Relaxed surfaces of SrPbLa2Ga2O8 (P21)

Miller indices refer to the conventional cell with roughly a = 7.2 Å, b = 5.9 Å, c = 9.9 Å, beta = 89.7°. A slab's termination, or an adsorbate's site, needn't be the most stable one. Unless it was free, the lattice is the bulk crystal's, which may come from another functional.

A (100) slab (8 Ga, 8 La, 32 O, 4 Pb and 4 Sr atoms), relaxed in r2SCAN:
56
Lattice="5.9366 0 0 0 9.9258 0 0 0 30.3057" pbc="T T F"
O 1.248 9.91 7.936
La 1.282 7.769 8.224
O 2.554 6.1 9.16
Pb 1.303 3.823 9.28
O 5.052 4.24 9.265
Ga 1.696 0.631 9.575
O 5.446 7.249 9.578
Ga 4.294 5.804 9.805
O 3.125 1.555 10.211
O 2.097 8.786 10.281
O 0.302 1.352 10.545
Sr 4.589 9.432 10.565
La 4.612 2.91 11.423
O 0.946 4.419 11.396
O 3.825 5.488 11.594
La 1.596 6.818 11.632
Sr 1.664 0.728 12.7
O 4.232 0.592 12.766
O 0.224 8.284 12.838
Ga 1.432 3.937 13.14
O 3.053 3.111 13.362
O 3.173 7.82 13.374
O 0.114 2.75 13.575
Ga 4.608 8.941 13.637
Pb 4.021 5.674 13.82
O 1.68 5.625 13.883
O 2.251 0.31 15.004
La 4.361 1.819 15.037
La 1.392 7.869 15.268
O 5.219 9.377 15.302
O 4.649 4.062 16.423
Pb 1.053 4.014 16.486
Ga 1.64 0.746 16.669
O 3.082 6.937 16.73
O 0.204 1.868 16.931
O 0.085 6.577 16.943
Ga 4.4 5.751 17.166
O 3.192 1.404 17.468
O 1.264 9.095 17.54
Sr 4.632 8.959 17.605
La 4.564 2.869 18.674
O 0.857 4.2 18.711
O 3.914 5.269 18.91
La 1.644 6.777 18.883
Sr 1.62 0.256 19.741
O 3.27 8.335 19.76
O 5.065 0.902 20.025
O 0.156 8.132 20.095
Ga 1.326 3.884 20.5
O 2.478 2.438 20.728
Ga 4.665 9.056 20.731
O 2.083 5.447 21.041
Pb 4.271 5.864 21.025
O 5.522 3.587 21.146
La 4.25 1.919 22.082
O 4.216 9.703 22.37

A (101) slab (8 Ga, 8 La, 32 O, 4 Pb and 4 Sr atoms), relaxed in r2SCAN with the first 18 atoms held:
56
Lattice="5.9366 0 0 0 12.1609 0 0 0 27.3835" pbc="T T F"
La 4.558 0.322 11.934
Pb 4.052 3.965 12.041
La 1.363 6.43 11.98
O 1.752 3.895 12.243
Ga 1.406 2.115 12.613
Sr 4.628 8.794 13.177
O 1.406 8.97 13.238
O 2.938 1.414 13.355
O 0.092 1.409 13.694
O 3.06 6.595 13.69
O 5.906 6.591 14.029
O 4.374 11.195 14.145
Sr 1.66 11.372 14.207
Ga 4.374 5.89 14.771
O 4.721 4.109 15.14
Pb 1.083 4.039 15.343
La 4.332 1.574 15.403
La 1.59 7.683 15.45
O 2.565 1.918 8.158
O 5.819 2.105 8.373
O 4.299 7.559 8.429
Sr 1.972 6.928 8.496
Pb 1.01 0.235 8.899
Ga 4.166 1.58 8.912
O 4.496 11.949 9.293
La 1.497 3.35 9.644
O 0.392 5.496 9.71
Ga 4.734 6.432 9.835
La 4.298 9.607 9.797
O 3.222 5.403 10.239
O 2.065 8.349 10.298
O 3.746 2.338 10.625
O 0.837 1.434 10.955
O 5.187 7.631 11.172
O 5.878 10.488 11.311
Ga 1.525 9.63 11.53
O 3.067 10.632 11.553
O 0.098 9.533 15.831
Ga 4.494 10.535 15.854
O 2.91 9.677 16.072
O 2.219 0.374 16.211
O 3.805 6.57 16.428
O 0.777 5.666 16.758
O 0.254 2.601 17.145
O 5.033 11.816 17.086
Ga 1.766 1.572 17.549
La 1.33 10.558 17.586
O 3.36 2.508 17.674
La 4.465 4.654 17.74
O 1.528 8.216 18.091
Ga 1.198 6.424 18.471
Pb 3.978 7.769 18.485
Sr 4.94 1.076 18.887
O 1.331 0.445 18.955
O 2.851 5.899 19.01
O 5.533 6.086 19.225

A (001) slab (8 Ga, 8 La, 32 O, 4 Pb and 4 Sr atoms), relaxed in r2SCAN:
56
Lattice="5.9366 0 0 0 7.1925 0 0 0 34.6341" pbc="T T F"
O 0.636 3.521 7.703
Pb 0.813 1.31 8.023
O 4.619 1.282 8.359
Ga 1.396 4.899 8.514
O 3.037 5.257 9.042
La 4.58 3.458 9.424
O 0.188 5.523 9.686
O 0.442 1.839 10.263
La 4.363 7.107 10.287
O 3.35 2.093 10.839
Ga 1.729 1.49 11.506
O 4.313 4.603 11.689
Sr 1.668 4.72 11.761
O 2.265 7.006 12.021
O 5.234 0.143 12.655
O 1.373 2.503 13.017
Sr 4.604 2.413 13.125
Ga 4.609 5.679 13.147
O 0.195 5.052 14.029
La 1.342 0.096 14.317
O 3.176 5.352 14.281
O 3.044 1.569 15.211
La 1.564 3.629 15.344
O 5.897 1.834 15.435
Ga 4.353 2.046 16.412
Pb 4.016 5.909 16.373
O 1.721 6.015 16.542
O 3.707 3.743 16.883
O 0.739 3.614 17.751
O 4.69 1.341 18.092
Ga 1.385 5.311 18.222
Pb 1.047 1.448 18.261
O 2.929 5.523 19.199
La 4.533 3.728 19.29
O 0.075 5.788 19.423
La 4.311 0.069 20.317
O 0.207 2.005 20.353
O 3.163 2.305 20.605
Ga 1.641 1.677 21.487
Sr 1.636 4.944 21.509
O 4.342 4.854 21.617
O 2.265 0.021 21.979
O 5.233 0.351 22.613
Sr 4.636 2.637 22.873
O 1.345 2.754 22.945
Ga 4.697 5.867 23.128
O 0.381 5.264 23.795
La 1.395 0.25 24.347
O 3.41 5.518 24.371
O 3.156 1.834 24.948
La 1.612 3.899 25.21
O 0.069 2.1 25.592
Ga 4.364 2.458 26.12
O 1.651 6.074 26.275
Pb 3.781 6.046 26.611
O 3.604 3.836 26.931

A (10-1) slab (8 Ga, 8 La, 32 O, 4 Pb and 4 Sr atoms), relaxed in r2SCAN with the first 20 atoms held:
56
Lattice="5.9366 0 0 0 12.3538 0 0 0 26.8794" pbc="T T F"
Ga 1.406 0.189 11.31
La 1.59 3.511 11.707
La 4.332 9.723 11.665
Sr 4.628 6.017 12.054
O 1.406 6.013 12.241
Ga 1.652 7.835 12.264
O 1.752 1.095 12.887
Pb 4.052 1.31 12.89
O 0.213 8.556 13.171
O 3.156 8.217 13.281
O 0.187 3.641 13.598
O 3.181 3.302 13.708
Pb 1.083 10.548 13.989
O 4.721 10.763 13.992
Ga 4.62 4.023 14.615
O 4.374 5.845 14.638
Sr 1.66 5.841 14.825
La 1.363 2.135 15.214
La 4.558 8.347 15.173
Ga 4.374 11.669 15.569
O 0.476 8.073 8.007
O 4.679 2.425 8.244
O 3.214 7.733 8.2
Pb 0.903 2.862 8.265
Sr 1.999 9.827 8.696
Ga 4.805 8.37 8.77
O 4.533 10.27 8.933
La 1.613 6.62 9.344
La 4.598 0.211 9.507
Ga 4.326 3.52 9.71
O 0.105 4.303 9.869
O 0.891 1.477 10.002
O 3.117 4.775 10.197
O 5.17 7.782 10.544
O 2.186 8.556 10.69
O 2.837 11.597 10.711
O 3.761 2.159 10.875
O 5.788 11.595 11.269
O 2.82 0.263 15.61
O 0.792 9.699 16.005
O 5.805 0.261 16.168
O 5.154 3.302 16.189
O 2.202 4.076 16.336
O 0.149 7.083 16.682
O 3.859 10.381 16.877
O 3.073 7.555 17.011
Ga 1.358 8.338 17.169
La 1.63 11.647 17.373
La 4.581 5.238 17.536
O 1.565 1.588 17.946
Ga 1.837 3.488 18.11
Sr 4.967 2.031 18.184
Pb 3.871 8.996 18.615
O 1.711 9.433 18.635
O 0.246 4.125 18.679
O 3.444 3.785 18.873
